Relaxed surfaces of Ga2Ni7O10 (P-1)

Miller indices refer to the conventional cell with roughly a = 5.1 Å, b = 5.1 Å, c = 7.8 Å, alpha = 109.6°, beta = 102.5°, gamma = 99.1°. A slab's termination, or an adsorbate's site, needn't be the most stable one. Unless it was free, the lattice is the bulk crystal's, which may come from another functional.

A (-212) slab (12 Ga, 42 Ni and 60 O atoms), relaxed in r2SCAN+U:
114
Lattice="8.3566 0 0 -2.0828 10.4523 0 0 0 24.5505" pbc="T T F"
O 2.157 6.368 6.851
Ni 0.028 10.424 7.039
Ni 6.239 0.031 7.077
Ni -0.011 2.025 7.11
O 6.411 2.036 7.095
Ni 2.116 4.068 7.112
Ni 6.203 4.055 7.072
O 0.032 4.17 7.075
O 4.131 4.356 7.067
O 6.188 6.222 7.056
O 4.137 8.173 7.111
O 0.058 8.252 7.116
Ni 6.279 8.29 7.117
O 2.112 10.115 7.124
O 6.259 10.317 7.099
O 1.949 2.013 7.175
Ni 0.039 6.177 7.161
Ga 4.119 6.218 7.232
Ga 2.054 8.214 7.235
O 0.064 10.43 9.045
Ga 2.106 1.97 9.121
Ni 6.239 2.022 9.109
Ni 0.014 4.122 9.103
Ni 4.162 4.093 9.118
O 6.243 4.075 9.147
Ni 6.264 6.174 9.15
O 4.11 10.372 9.12
O 0.057 1.977 9.212
O 2.109 3.928 9.188
O -0.1 6.21 9.215
O 4.26 6.207 9.162
Ni -0.005 8.285 9.211
Ni 4.174 8.269 9.2
O 6.269 8.306 9.16
O 2.078 8.424 9.177
Ni -2.057 10.364 9.187
Ga 2.059 10.398 9.172
O 4.105 1.899 9.256
O 0.05 4.17 11.124
O 6.268 2.021 11.227
O 2.057 2.161 11.187
O 4.109 4.09 11.202
Ga 0.022 6.127 11.215
Ni 4.137 6.169 11.207
Ni 2.075 8.248 11.223
Ni 6.285 8.288 11.205
O 2.188 10.328 11.173
Ni 4.174 10.352 11.24
Ni 4.146 1.948 11.269
Ni 0.001 1.986 11.275
Ga 2.053 4.102 11.252
Ni 6.289 4.065 11.273
O 2.019 6.064 11.34
O 6.329 6.139 11.265
O 0.015 8.073 11.281
O 4.167 8.226 11.254
O 6.161 10.358 11.3
O 6.323 8.331 13.21
O 4.157 1.921 13.324
Ni 2.067 1.956 13.275
Ni 6.279 1.994 13.281
O 2.181 4.036 13.251
Ni 4.167 4.042 13.311
Ni 2.057 6.107 13.346
Ni 6.266 6.147 13.327
O 4.174 6.168 13.296
O -0.03 6.321 13.27
Ni 4.205 8.226 13.344
Ga -0.037 8.268 13.336
O 2.012 8.256 13.286
Ni 2.052 10.33 13.277
O 4.232 10.305 13.349
Ga 6.288 10.293 13.298
O 0.011 1.782 13.364
O 6.153 4.067 13.378
O -0.065 10.225 13.426
O 2.011 1.966 15.339
O 6.32 2.044 15.295
Ni -0.01 6.109 15.339
O 0.085 8.185 15.335
O 8.315 0.015 15.362
Ni 4.186 1.92 15.442
Ga -0.039 1.972 15.43
Ni 2.042 4.03 15.363
O 4.232 4.023 15.43
Ga 6.282 3.997 15.379
O 6.263 5.971 15.373
O 2.073 6.088 15.391
Ni 4.168 6.125 15.35
Ni 2.078 8.221 15.401
O 4.082 8.188 15.389
Ni -0.029 10.273 15.447
O 2.098 10.32 15.403
Ni 4.18 10.302 15.433
O -0.079 3.964 15.505
Ga 6.287 6.181 17.315
Ga 4.223 8.177 17.319
O 0.119 1.93 17.376
Ni 2.079 1.918 17.441
O 6.23 4.28 17.426
O -0.073 6.143 17.435
Ni 2.062 6.104 17.434
O 4.205 6.222 17.439
Ni -0.054 8.218 17.39
Ni 6.225 10.327 17.438
O 4.013 1.907 17.455
Ni 4.185 3.911 17.473
Ni -0.043 3.97 17.512
O 2.083 4.078 17.452
O 2.154 8.173 17.494
O 4.211 10.039 17.483
O -0.047 10.225 17.476
Ni 2.138 10.34 17.478
O 6.184 8.026 17.7
